Relaxed structures from a DFT study of O3 adsorbed on bare θ-TaN(0001), ending in Ta

They can include metastable forms and reference structures, such as a clean host or a free molecule. Learned potentials proposed many of the starting structures, and made any amorphous part.

A slab (N36O3Ta48), relaxed in r2SCAN+rVV10 with the first 36 atoms held:
87
Lattice="10.1499 0 0 -5.0749 8.79 0 0 0 26" pbc="T T F"
Ta 0 0 5
Ta 5.075 0 5
Ta 2.537 1.465 5
Ta 7.612 1.465 5
Ta 0 2.93 5
Ta 5.075 2.93 5
Ta -2.537 4.395 5
Ta 2.537 4.395 5
Ta 0 5.86 5
Ta 5.075 5.86 5
Ta -2.537 7.325 5
Ta 2.537 7.325 5
N 3.383 0 6.44
N 8.458 0 6.44
N 0.846 1.465 6.44
N 5.921 1.465 6.44
N -1.692 2.93 6.44
N 3.383 2.93 6.44
N 0.846 4.395 6.44
N 5.921 4.395 6.44
N -1.692 5.86 6.44
N 3.383 5.86 6.44
N -4.229 7.325 6.44
N 0.846 7.325 6.44
Ta 0 0 7.88
Ta 5.075 0 7.88
Ta 2.537 1.465 7.88
Ta 7.612 1.465 7.88
Ta 0 2.93 7.88
Ta 5.075 2.93 7.88
Ta -2.537 4.395 7.88
Ta 2.537 4.395 7.88
Ta 0 5.86 7.88
Ta 5.075 5.86 7.88
Ta -2.537 7.325 7.88
Ta 2.537 7.325 7.88
N 8.456 0.002 9.321
N 0.846 1.466 9.322
N 5.92 1.464 9.324
N 3.385 2.929 9.321
N 8.458 2.929 9.324
N 0.846 4.393 9.322
N 5.92 4.394 9.324
N -1.694 5.857 9.321
N 3.383 5.861 9.322
N 0.843 7.324 9.323
N 5.919 7.325 9.322
N -1.692 8.788 9.322
Ta -0.002 0.004 10.767
Ta 2.541 1.465 10.767
Ta 7.612 1.464 10.77
Ta 0.005 2.93 10.767
Ta 5.074 2.93 10.77
Ta -2.538 4.396 10.771
Ta 2.541 4.396 10.767
Ta -0.002 5.856 10.767
Ta 5.072 5.865 10.767
Ta -2.54 7.322 10.767
Ta 2.535 7.329 10.767
Ta -0.003 8.785 10.768
N 8.459 0 12.177
N 0.853 1.468 12.178
N 5.914 1.454 12.189
N -1.681 2.93 12.189
N 3.382 2.931 12.177
N 0.853 4.391 12.177
N 5.914 4.405 12.189
N -1.692 5.861 12.177
N 3.382 5.868 12.178
N 0.838 7.319 12.177
N 5.912 7.329 12.177
N -1.694 8.781 12.177
Ta 2.499 1.455 13.633
Ta 2.5 4.4 13.635
Ta 0.021 5.883 13.631
Ta 2.547 7.287 13.633
Ta -2.529 7.356 13.631
Ta -5.053 8.76 13.635
Ta 5.088 0.023 13.67
Ta 7.628 1.44 13.662
Ta -0.026 2.929 13.668
Ta 5.044 2.932 13.662
Ta -2.522 4.423 13.665
Ta 5.086 5.838 13.668
O 5.919 1.464 14.824
O 8.445 2.922 14.821
O 5.919 4.38 14.82

A slab (N36O3Ta48), relaxed in r2SCAN+rVV10 with the first 36 atoms held:
87
Lattice="10.1499 0 0 -5.0749 8.79 0 0 0 26" pbc="T T F"
Ta 0 0 5
Ta 5.075 0 5
Ta 2.537 1.465 5
Ta 7.612 1.465 5
Ta 0 2.93 5
Ta 5.075 2.93 5
Ta -2.537 4.395 5
Ta 2.537 4.395 5
Ta 0 5.86 5
Ta 5.075 5.86 5
Ta -2.537 7.325 5
Ta 2.537 7.325 5
N 3.383 0 6.44
N 8.458 0 6.44
N 0.846 1.465 6.44
N 5.921 1.465 6.44
N -1.692 2.93 6.44
N 3.383 2.93 6.44
N 0.846 4.395 6.44
N 5.921 4.395 6.44
N -1.692 5.86 6.44
N 3.383 5.86 6.44
N -4.229 7.325 6.44
N 0.846 7.325 6.44
Ta 0 0 7.88
Ta 5.075 0 7.88
Ta 2.537 1.465 7.88
Ta 7.612 1.465 7.88
Ta 0 2.93 7.88
Ta 5.075 2.93 7.88
Ta -2.537 4.395 7.88
Ta 2.537 4.395 7.88
Ta 0 5.86 7.88
Ta 5.075 5.86 7.88
Ta -2.537 7.325 7.88
Ta 2.537 7.325 7.88
N 3.38 0 9.335
N 8.462 -0.001 9.323
N 0.848 1.464 9.331
N 5.916 1.463 9.326
N 3.384 2.925 9.332
N 8.457 2.931 9.319
N 0.845 4.397 9.319
N 5.919 4.39 9.321
N -1.694 5.862 9.324
N 3.384 5.86 9.32
N -4.228 7.329 9.326
N 0.844 7.326 9.32
Ta 0.003 0.003 10.776
Ta 2.539 1.459 10.794
Ta 7.613 1.464 10.758
Ta -0.004 2.938 10.762
Ta 5.073 2.923 10.776
Ta 2.538 4.398 10.761
Ta 7.608 4.392 10.758
Ta 0.002 5.862 10.761
Ta 5.079 5.858 10.758
Ta -2.536 7.33 10.78
Ta 2.54 7.325 10.758
Ta -0.009 8.783 10.781
N 8.474 0 12.175
N 5.939 1.448 12.182
N 0.839 1.479 12.189
N 3.38 2.936 12.193
N 8.444 2.934 12.159
N 0.839 4.421 12.17
N 5.915 4.376 12.175
N -1.692 5.852 12.172
N 3.387 5.868 12.157
N 0.852 7.311 12.167
N 5.92 7.312 12.186
N -1.698 8.769 12.202
Ta 7.664 1.467 13.618
Ta -0.006 2.974 13.621
Ta 2.49 4.449 13.627
Ta 7.597 4.368 13.642
Ta 5.034 5.827 13.602
Ta 2.56 7.332 13.633
Ta 10.101 0.006 13.69
Ta 2.414 1.69 13.722
Ta 5.096 2.977 13.687
Ta -0.017 5.887 13.656
Ta -2.59 7.222 13.708
Ta 0.147 8.786 13.659
O 1.819 0.011 14.67
O 4.164 1.327 14.651
O -1.713 5.842 14.834

A slab (N36O3Ta48), relaxed in r2SCAN+rVV10 with the first 36 atoms held:
87
Lattice="10.1499 0 0 -5.0749 8.79 0 0 0 26" pbc="T T F"
Ta 0 0 5
Ta 5.075 0 5
Ta 2.537 1.465 5
Ta 7.612 1.465 5
Ta 0 2.93 5
Ta 5.075 2.93 5
Ta -2.537 4.395 5
Ta 2.537 4.395 5
Ta 0 5.86 5
Ta 5.075 5.86 5
Ta -2.537 7.325 5
Ta 2.537 7.325 5
N 3.383 0 6.44
N 8.458 0 6.44
N 0.846 1.465 6.44
N 5.921 1.465 6.44
N -1.692 2.93 6.44
N 3.383 2.93 6.44
N 0.846 4.395 6.44
N 5.921 4.395 6.44
N -1.692 5.86 6.44
N 3.383 5.86 6.44
N -4.229 7.325 6.44
N 0.846 7.325 6.44
Ta 0 0 7.88
Ta 5.075 0 7.88
Ta 2.537 1.465 7.88
Ta 7.612 1.465 7.88
Ta 0 2.93 7.88
Ta 5.075 2.93 7.88
Ta -2.537 4.395 7.88
Ta 2.537 4.395 7.88
Ta 0 5.86 7.88
Ta 5.075 5.86 7.88
Ta -2.537 7.325 7.88
Ta 2.537 7.325 7.88
N 8.459 0.001 9.322
N 0.845 1.465 9.321
N 5.92 1.464 9.325
N 3.383 2.929 9.323
N 8.455 2.93 9.321
N 0.845 4.395 9.323
N 5.918 4.393 9.322
N -1.693 5.858 9.324
N 3.385 5.86 9.322
N -4.229 7.324 9.325
N 0.846 7.323 9.32
N -1.691 8.788 9.32
Ta 0.001 0.005 10.768
Ta 2.539 1.463 10.766
Ta 7.615 1.464 10.769
Ta -0.003 2.933 10.768
Ta 5.071 2.93 10.769
Ta 2.536 4.396 10.767
Ta 7.605 4.39 10.771
Ta 0.002 5.859 10.767
Ta 5.075 5.857 10.771
Ta -2.536 7.326 10.767
Ta 2.541 7.328 10.767
Ta -0.002 8.782 10.765
N 8.468 0.01 12.181
N 0.844 1.468 12.181
N 5.919 1.458 12.181
N 3.381 2.932 12.18
N 8.459 2.924 12.18
N 0.846 4.401 12.181
N 5.907 4.389 12.185
N -1.688 5.864 12.185
N 3.38 5.859 12.179
N -4.224 7.334 12.184
N 0.848 7.319 12.177
N -1.687 8.786 12.178
Ta 5.094 0.019 13.646
Ta 2.524 1.488 13.618
Ta 0.011 2.901 13.635
Ta -2.506 4.398 13.647
Ta 2.517 4.388 13.643
Ta 2.516 7.294 13.618
Ta 7.614 1.451 13.668
Ta 5.079 2.924 13.67
Ta -0.018 5.872 13.659
Ta 5.05 5.861 13.662
Ta -2.535 7.344 13.666
Ta -5.062 8.771 13.664
O 5.918 1.468 14.826
O -1.723 5.804 14.822
O 5.894 7.272 14.827

A slab (N36O3Ta48), relaxed in rev-vdW-DF2 with the first 36 atoms held:
87
Lattice="10.1844 0 0 -5.0922 8.8199 0 0 0 26.0884" pbc="T T F"
Ta 0 0 5.017
Ta 5.092 0 5.017
Ta 2.546 1.47 5.017
Ta 7.638 1.47 5.017
Ta 0 2.94 5.017
Ta 5.092 2.94 5.017
Ta -2.546 4.41 5.017
Ta 2.546 4.41 5.017
Ta 0 5.88 5.017
Ta 5.092 5.88 5.017
Ta -2.546 7.35 5.017
Ta 2.546 7.35 5.017
N 3.394 0 6.462
N 8.487 0 6.462
N 0.849 1.47 6.462
N 5.941 1.47 6.462
N -1.698 2.94 6.462
N 3.395 2.94 6.462
N 0.849 4.41 6.462
N 5.941 4.41 6.462
N -1.698 5.88 6.462
N 3.394 5.88 6.462
N -4.243 7.35 6.462
N 0.849 7.35 6.462
Ta 0 0 7.907
Ta 5.092 0 7.907
Ta 2.546 1.47 7.907
Ta 7.638 1.47 7.907
Ta 0 2.94 7.907
Ta 5.092 2.94 7.907
Ta -2.546 4.41 7.907
Ta 2.546 4.41 7.907
Ta 0 5.88 7.907
Ta 5.092 5.88 7.907
Ta -2.546 7.35 7.907
Ta 2.546 7.35 7.907
N 8.488 0.001 9.354
N 0.848 1.471 9.354
N 5.94 1.469 9.357
N 3.395 2.939 9.355
N 8.485 2.94 9.353
N 0.848 4.41 9.356
N 5.939 4.409 9.353
N -1.699 5.878 9.356
N 3.396 5.88 9.354
N -4.244 7.349 9.356
N 0.85 7.348 9.352
N -1.697 8.818 9.351
Ta 0.001 0.005 10.803
Ta 2.548 1.468 10.804
Ta 7.641 1.469 10.804
Ta -0.002 2.943 10.805
Ta 5.089 2.941 10.805
Ta 2.545 4.411 10.804
Ta 7.631 4.405 10.807
Ta 0.002 5.879 10.803
Ta 5.093 5.878 10.806
Ta -2.544 7.352 10.802
Ta 2.55 7.353 10.805
Ta -0.002 8.812 10.802
N 8.497 0.01 12.223
N 0.847 1.473 12.222
N 5.939 1.464 12.223
N 3.394 2.942 12.222
N 8.487 2.934 12.222
N 0.849 4.416 12.223
N 5.93 4.406 12.227
N -1.696 5.884 12.226
N 3.393 5.879 12.221
N 0.85 7.345 12.22
N -4.239 7.358 12.224
N -1.692 8.815 12.221
Ta 5.108 0.021 13.688
Ta 2.531 1.494 13.665
Ta 7.641 1.46 13.706
Ta 0.013 2.908 13.68
Ta 5.099 2.94 13.707
Ta -2.516 4.412 13.687
Ta 2.533 4.404 13.688
Ta -0.015 5.892 13.7
Ta 5.069 5.881 13.7
Ta 2.524 7.317 13.665
Ta -2.546 7.364 13.705
Ta -5.083 8.803 13.703
O 5.938 1.471 14.88
O -1.716 5.825 14.876
O 5.909 7.307 14.88

A slab (N36O3Ta48), relaxed in vdW-DF2 with the first 36 atoms held:
87
Lattice="10.427 0 0 -5.2135 9.03 0 0 0 26.7098" pbc="T T F"
Ta 0 0 5.136
Ta 5.214 0 5.136
Ta 2.606 1.505 5.136
Ta 7.82 1.505 5.136
Ta 0 3.01 5.136
Ta 5.214 3.01 5.136
Ta -2.606 4.515 5.136
Ta 2.606 4.515 5.136
Ta 0 6.02 5.136
Ta 5.213 6.02 5.136
Ta -2.606 7.525 5.136
Ta 2.606 7.525 5.136
N 3.475 0 6.616
N 8.689 0 6.616
N 0.869 1.505 6.616
N 6.083 1.505 6.616
N -1.738 3.01 6.616
N 3.475 3.01 6.616
N 0.869 4.515 6.616
N 6.083 4.515 6.616
N -1.738 6.02 6.616
N 3.475 6.02 6.616
N -4.345 7.525 6.616
N 0.869 7.525 6.616
Ta 0 0 8.095
Ta 5.214 0 8.095
Ta 2.606 1.505 8.095
Ta 7.82 1.505 8.095
Ta 0 3.01 8.095
Ta 5.214 3.01 8.095
Ta -2.606 4.515 8.095
Ta 2.606 4.515 8.095
Ta 0 6.02 8.095
Ta 5.213 6.02 8.095
Ta -2.606 7.525 8.095
Ta 2.606 7.525 8.095
N 8.69 0.001 9.577
N 0.869 1.506 9.575
N 6.081 1.503 9.579
N 3.476 3.009 9.578
N 8.686 3.01 9.575
N 0.868 4.515 9.578
N 6.08 4.514 9.576
N -1.74 6.018 9.578
N 3.478 6.02 9.576
N -4.344 7.524 9.579
N 0.87 7.523 9.574
N -1.737 9.028 9.574
Ta 0.002 0.006 11.061
Ta 2.609 1.503 11.061
Ta 7.822 1.504 11.063
Ta -0.003 3.015 11.063
Ta 5.209 3.01 11.063
Ta 2.606 4.517 11.062
Ta 7.812 4.509 11.066
Ta 0.002 6.019 11.06
Ta 5.215 6.018 11.066
Ta -2.605 7.526 11.061
Ta 2.612 7.529 11.063
Ta -0.002 9.021 11.059
N 8.702 0.016 12.507
N 0.865 1.509 12.505
N 6.079 1.497 12.508
N 3.475 3.014 12.506
N 8.687 3.003 12.506
N 0.872 4.524 12.506
N 6.065 4.507 12.514
N -1.734 6.026 12.513
N 3.476 6.019 12.505
N -4.337 7.538 12.51
N 0.87 7.517 12.504
N -1.731 9.019 12.506
Ta 5.229 0.021 14.02
Ta 2.587 1.534 13.992
Ta 7.829 1.49 14.041
Ta 0.015 2.971 14.009
Ta 5.218 3.014 14.044
Ta -2.569 4.511 14.021
Ta 2.586 4.506 14.019
Ta -0.011 6.035 14.033
Ta 5.18 6.016 14.037
Ta 2.578 7.486 13.993
Ta -2.601 7.55 14.042
Ta 5.221 9.013 14.038
O 6.078 1.508 15.222
O -1.762 5.957 15.218
O 6.046 7.471 15.222
